Relaxed surfaces of La2Hf2O7 (Fd-3m)

Miller indices refer to the conventional cell with roughly a = 10.7 Å. A slab's termination, or an adsorbate's site, needn't be the most stable one. Unless it was free, the lattice is the bulk crystal's, which may come from another functional.

A (111) slab (8 Hf, 8 La and 28 O atoms), relaxed in r2SCAN with the first 18 atoms held:
44
Lattice="7.6179 0 0 -3.8089 6.5973 0 0 0 26.5249" pbc="T T F"
O 4.152 0.198 11.49
O 7.275 0.198 11.49
O 5.713 2.903 11.49
Hf 0 2.199 11.987
Hf 3.809 2.199 11.987
La -1.904 5.498 11.987
Hf 1.904 5.498 11.987
O 1.904 1.495 12.485
O 0.343 4.2 12.485
O 3.466 4.2 12.485
O -0.343 2.001 14.04
O 4.152 2.001 14.04
O 1.904 5.894 14.04
O -1.904 5.498 14.32
La 1.904 1.1 15.097
Hf 5.713 1.1 15.097
La 0 4.398 15.097
La 3.809 4.398 15.097
O 1.904 1.342 8.041
O 0.21 4.277 8.041
O 3.599 4.277 8.041
O 5.713 1.1 8.268
La -1.904 3.305 8.834
Hf 1.904 3.299 8.763
La -3.803 6.594 8.834
La -0.005 6.594 8.834
O -1.904 5.498 9.818
O 0.424 2.444 10.088
O 3.385 2.444 10.088
O 1.904 5.008 10.088
O 1.904 3.299 16.244
O 4.125 0.182 16.255
O 7.302 0.182 16.255
O 5.713 2.934 16.255
O 1.904 0.635 18.146
O -0.402 4.63 18.146
O 4.211 4.63 18.146
Hf 3.876 0.039 18.187
Hf 7.551 0.039 18.187
Hf 5.713 3.221 18.187
La 1.904 3.299 18.493
O -0.383 1.978 18.789
O 4.191 1.978 18.789
O 1.904 5.939 18.789

A (111) slab (32 Hf, 32 La and 112 O atoms), relaxed in r2SCAN with the first 76 atoms held:
176
Lattice="15.2357 0 0 -7.6179 13.1945 0 0 0 28.0799" pbc="T T F"
Hf 0 2.199 11.987
Hf 3.809 2.199 11.987
Hf 7.618 2.199 11.987
Hf 11.427 2.199 11.987
La -1.904 5.498 11.987
Hf 1.904 5.498 11.987
La 5.713 5.498 11.987
Hf 9.522 5.498 11.987
Hf -3.809 8.796 11.987
Hf 0 8.796 11.987
Hf 3.809 8.796 11.987
Hf 7.618 8.796 11.987
La -5.713 12.095 11.987
Hf -1.904 12.095 11.987
La 1.904 12.095 11.987
Hf 5.713 12.095 11.987
O 1.904 1.495 12.485
O 9.522 1.495 12.485
O 0.343 4.2 12.485
O 3.466 4.2 12.485
O 7.961 4.2 12.485
O 11.084 4.2 12.485
O -1.904 8.093 12.485
O 5.713 8.093 12.485
O -3.466 10.798 12.485
O -0.343 10.798 12.485
O 4.152 10.798 12.485
O 7.275 10.798 12.485
O -0.343 2.001 14.04
O 4.152 2.001 14.04
O 7.275 2.001 14.04
O 11.77 2.001 14.04
O 1.904 5.894 14.04
O 9.522 5.894 14.04
O -4.152 8.598 14.04
O 0.343 8.598 14.04
O 3.466 8.598 14.04
O 7.961 8.598 14.04
O -1.904 12.491 14.04
O 5.713 12.491 14.04
O -1.904 5.498 14.32
O 5.713 5.498 14.32
O -5.713 12.095 14.32
O 1.904 12.095 14.32
La 1.904 1.1 15.097
Hf 5.713 1.1 15.097
La 9.522 1.1 15.097
Hf 13.331 1.1 15.097
La 0 4.398 15.097
La 3.809 4.398 15.097
La 7.618 4.398 15.097
La 11.427 4.398 15.097
La -1.904 7.697 15.097
Hf 1.904 7.697 15.097
La 5.713 7.697 15.097
Hf 9.522 7.697 15.097
La -3.809 10.995 15.097
La 0 10.995 15.097
La 3.809 10.995 15.097
La 7.618 10.995 15.097
O 1.904 3.299 15.875
O 9.522 3.299 15.875
O -1.904 9.896 15.875
O 5.713 9.896 15.875
O 4.152 0.198 16.155
O 7.275 0.198 16.155
O 11.77 0.198 16.155
O 14.893 0.198 16.155
O 5.713 2.903 16.155
O 13.331 2.903 16.155
O 0.343 6.795 16.155
O 3.466 6.795 16.155
O 7.961 6.795 16.155
O 11.084 6.795 16.155
O 1.904 9.5 16.155
O 9.522 9.5 16.155
O 1.904 1.337 7.961
O 0.206 4.279 7.961
O 3.603 4.279 7.961
O 7.87 4.274 7.978
O 11.175 4.274 7.978
O -1.923 7.977 7.978
O 5.732 7.977 7.978
O -3.575 10.839 7.978
O 7.384 10.839 7.978
O 5.741 1.084 8.149
O 13.304 1.084 8.149
O 1.904 7.729 8.149
O 9.522 7.697 8.189
Hf 1.904 3.299 8.749
La 0.063 0.082 8.82
La 3.745 0.082 8.82
La -1.802 3.313 8.82
La 5.611 3.313 8.82
La 0.039 6.502 8.82
La 3.77 6.502 8.82
La -3.8 6.592 8.8
La 7.609 6.592 8.8
La -5.713 9.906 8.8
Hf 9.522 3.593 8.877
Hf -2.159 9.749 8.877
Hf 5.968 9.749 8.877
La 7.441 0.102 9.168
La 11.604 0.102 9.168
La 1.904 9.692 9.168
O 1.904 12.095 9.446
O -1.898 5.494 9.709
O 5.707 5.494 9.709
O -5.713 12.103 9.709
O 8.109 2.26 9.905
O 10.936 2.26 9.905
O -0.298 9.191 9.905
O 4.107 9.191 9.905
O -1.711 11.639 9.905
O 5.52 11.639 9.905
O 0.372 2.414 9.964
O 3.436 2.414 9.964
O 1.904 5.068 9.964
O 9.522 5.168 9.964
O -3.524 8.961 9.964
O 7.333 8.961 9.964
O 4.211 0.199 11.461
O 7.299 0.184 11.548
O 11.746 0.184 11.548
O 14.833 0.199 11.461
O 5.743 2.851 11.461
O 13.302 2.851 11.461
O 0.373 6.847 11.461
O 3.436 6.847 11.461
O 7.966 6.798 11.515
O 11.078 6.798 11.515
O 1.904 9.528 11.548
O 9.522 9.494 11.515
O 1.904 0.963 17.486
O -0.118 4.466 17.486
O 3.927 4.466 17.486
O 7.491 4.484 17.509
O 11.554 4.484 17.509
O -1.915 7.544 17.509
O 5.724 7.544 17.509
O -3.947 11.063 17.509
O 7.756 11.063 17.509
O 9.522 0.643 17.942
O 0.396 11.224 17.942
O 3.413 11.224 17.942
Hf 7.475 0.082 18.111
Hf 11.569 0.082 18.111
Hf -1.863 3.429 18.131
Hf 5.672 3.429 18.131
Hf -3.72 6.546 18.12
Hf -0.092 6.496 18.131
Hf 3.901 6.496 18.131
Hf 7.528 6.546 18.12
Hf 1.904 9.731 18.111
Hf -5.713 9.999 18.12
Hf -7.484 13.165 18.131
Hf -3.943 13.165 18.131
La 1.904 3.299 18.21
La 9.522 3.4 18.25
La -1.993 9.845 18.25
La 5.802 9.845 18.25
O -0.389 1.974 18.644
O 4.198 1.974 18.644
O 1.904 5.947 18.644
O 7.17 2.03 18.658
O 11.875 2.03 18.658
O 9.522 5.937 18.652
O 0.371 8.493 18.658
O 3.438 8.493 18.658
O -4.189 8.577 18.652
O 7.998 8.577 18.652
O -1.982 12.568 18.658
O 5.791 12.568 18.658
O -1.88 5.483 19.008
O 5.689 5.483 19.008
O -5.713 12.124 19.008
